Relaxed structures: P-4m2 InGaP2(112) [zincblende (110)] on Imma NiFe2O4(100) [spinel (110)]

1 cell of InGaP2(112) on 1 of NiFe2O4(100), with [1-10] along [010]; the film is strained by +4.1% and +2.7% in the plane and −1.9% along its normal. The learned potential PET-MAD placed the film on the substrate, for up to three pairs of terminations. DFT then relaxed up to 6 Å on each side of the interface, with the rest of the substrate held and the rest of the film rigid, and the same atoms of each slab alone.

The interface (32 Fe, 11 Ga, 11 In, 16 Ni, 64 O and 22 P atoms), relaxed in r2SCAN+rVV10:
156
Lattice="5.8651 0 0 0 8.24 0 0 0 57.6" pbc="T T F"
O 1.465 0.147 6.596
O 1.466 3.674 6.694
Fe 1.467 1.888 6.841
Ni 0.124 4.22 8.109
Ni 2.807 4.217 8.11
Fe 1.465 7.283 8.084
O 0.019 2.108 8.191
O 2.912 2.106 8.189
O 2.942 6.171 8.188
O 5.851 6.173 8.188
Fe 4.398 1.181 8.537
O 4.397 4.178 9.416
Fe 4.396 6.181 9.422
O 1.465 3.995 9.588
O 1.466 0.167 9.657
Fe 1.463 2.086 9.696
O 4.398 8.116 9.717
Fe 4.398 3.228 11.042
O 0.056 2.063 11.086
O 2.875 2.063 11.085
Fe 1.466 5.121 11.078
O 3.042 6.158 11.077
O 5.754 6.158 11.078
Ni 0.018 8.196 11.098
Ni 2.915 8.197 11.098
O 1.466 0.069 12.485
Fe 1.466 2.06 12.542
Fe 4.399 6.18 12.542
O 4.399 8.171 12.485
O 1.466 4.051 12.6
O 4.399 4.189 12.6
Fe 4.399 1.01 14.008
O 0.079 2.079 14.008
O 2.854 2.079 14.008
Ni 0 4.12 14.008
Ni 2.933 4.12 14.008
O 3.011 6.16 14.008
O 5.787 6.16 14.008
Fe 1.466 7.23 14.008
O 1.466 4.051 15.417
O 4.399 4.189 15.417
O 1.466 0.069 15.532
Fe 1.466 2.06 15.475
Fe 4.399 6.18 15.475
O 4.399 8.171 15.532
Ni 0 0 16.941
Ni 2.933 0 16.941
O 0.079 2.041 16.941
O 2.854 2.041 16.941
Fe 4.399 3.11 16.941
Fe 1.466 5.13 16.941
O 3.011 6.2 16.941
O 5.787 6.2 16.941
O 1.466 0.069 18.349
O 4.399 8.171 18.349
Fe 1.466 2.06 18.407
Fe 4.399 6.18 18.407
O 1.466 4.051 18.464
O 4.399 4.189 18.464
Fe 4.399 1.01 19.873
O 0.079 2.079 19.873
O 2.854 2.079 19.873
Ni 0 4.12 19.873
Ni 2.933 4.12 19.873
O 3.011 6.16 19.873
O 5.787 6.16 19.873
Fe 1.466 7.23 19.873
Fe 1.466 2.06 21.339
O 1.466 4.051 21.281
O 4.399 4.189 21.281
Fe 4.399 6.18 21.339
O 1.466 0.069 21.396
O 4.399 8.171 21.396
Ni 0 0 22.805
Ni 2.933 0 22.805
O 0.079 2.041 22.805
O 2.854 2.041 22.805
Fe 4.399 3.11 22.805
Fe 1.466 5.13 22.805
O 3.011 6.2 22.805
O 5.787 6.2 22.805
O 1.466 0.069 24.213
O 4.399 8.171 24.213
Fe 1.466 2.06 24.271
O 1.466 4.051 24.329
O 4.399 4.189 24.329
Fe 4.399 6.18 24.271
Fe 4.416 1.023 25.745
O 0.103 2.069 25.734
Ni 0.019 4.105 25.727
Ni 2.927 4.108 25.735
O 2.987 6.178 25.706
O 5.805 6.174 25.714
O 2.855 2.068 25.773
Fe 1.46 7.274 25.758
O 4.423 4.208 27.086
Fe 4.388 6.206 27.107
O 1.474 4.019 27.195
O 1.467 0.056 27.344
O 4.424 8.184 27.297
Fe 1.49 2.049 27.368
Fe 4.456 3.037 28.533
O 3.024 6.139 28.54
O 0.056 1.991 28.607
Fe 1.469 5.176 28.64
O 5.817 6.247 28.569
Ni 2.943 8.192 28.659
Ni 0.006 0.037 28.813
O 2.914 1.988 28.796
Fe 4.551 5.846 29.938
O 4.314 4.052 30.078
O 4.109 7.689 30.218
P 1.154 0.505 31.03
In 2.616 2.659 31
P 1.521 5.018 31.067
Ga 2.776 7.191 31.551
Ga 5.735 0.592 33.045
P 4.248 2.497 33.043
In 5.707 4.608 32.983
P 4.395 6.837 33.191
P 1.39 0.66 34.933
Ga 2.857 2.602 35.006
P 1.359 4.536 35.069
In 2.731 6.702 35.101
P 4.322 2.671 36.919
In 5.734 0.515 36.992
Ga 5.775 4.633 36.99
P 4.322 6.597 37.062
P 1.389 4.704 38.885
P 1.39 0.39 39.028
In 2.801 2.548 38.958
Ga 2.842 6.666 38.956
Ga 5.775 0.459 40.922
In 5.734 4.581 40.924
P 4.322 6.737 40.851
P 4.322 2.423 40.994
P 1.389 0.53 42.817
Ga 2.842 2.492 42.888
In 2.801 6.614 42.89
P 1.39 4.456 42.96
P 4.322 2.563 44.783
In 5.734 0.407 44.856
Ga 5.775 4.526 44.855
P 4.322 6.49 44.926
In 2.788 2.459 46.794
P 1.348 4.6 46.772
Ga 2.826 6.553 46.794
P 1.381 0.293 46.898
P 4.336 6.639 48.706
Ga 5.758 0.366 48.818
P 4.32 2.326 48.86
In 5.732 4.475 48.887
Ga 2.432 2.374 50.272
In 2.428 6.578 50.342
P 1.161 0.478 50.845
P 1.374 4.355 50.967

The strained slab of P-4m2 InGaP2(112) [zincblende (110)] alone (11 Ga, 11 In and 22 P atoms), relaxed in r2SCAN+rVV10:
44
Lattice="5.8651 0 0 0 8.24 0 0 0 33.6" pbc="T T F"
P 1.446 4.836 6.757
P 1.227 0.453 6.879
In 2.481 2.603 7.378
Ga 2.499 6.805 7.479
In 5.803 4.695 8.827
Ga 5.832 0.579 8.901
P 4.399 6.856 8.867
P 4.401 2.536 9.012
P 1.448 0.648 10.827
Ga 2.895 2.622 10.923
P 1.416 4.573 10.95
In 2.849 6.718 10.924
P 4.387 2.689 12.797
In 5.799 0.533 12.871
Ga 5.84 4.651 12.869
P 4.388 6.615 12.94
In 2.866 2.566 14.837
P 1.454 4.722 14.764
Ga 2.907 6.684 14.835
P 1.455 0.408 14.906
P 4.387 6.755 16.73
Ga 5.84 0.477 16.801
In 5.799 4.599 16.803
P 4.388 2.441 16.873
P 1.454 0.548 18.696
Ga 2.907 2.51 18.767
P 1.455 4.474 18.839
In 2.866 6.632 18.769
In 5.799 0.425 20.735
P 4.387 2.581 20.662
Ga 5.84 4.543 20.733
P 4.388 6.508 20.805
In 2.853 2.477 22.673
P 1.413 4.618 22.651
Ga 2.891 6.571 22.673
P 1.446 0.311 22.777
P 4.401 6.657 24.584
Ga 5.823 0.384 24.697
P 4.385 2.344 24.739
In 5.797 4.493 24.766
Ga 2.497 2.392 26.151
In 2.493 6.596 26.22
P 1.226 0.496 26.724
P 1.439 4.373 26.846
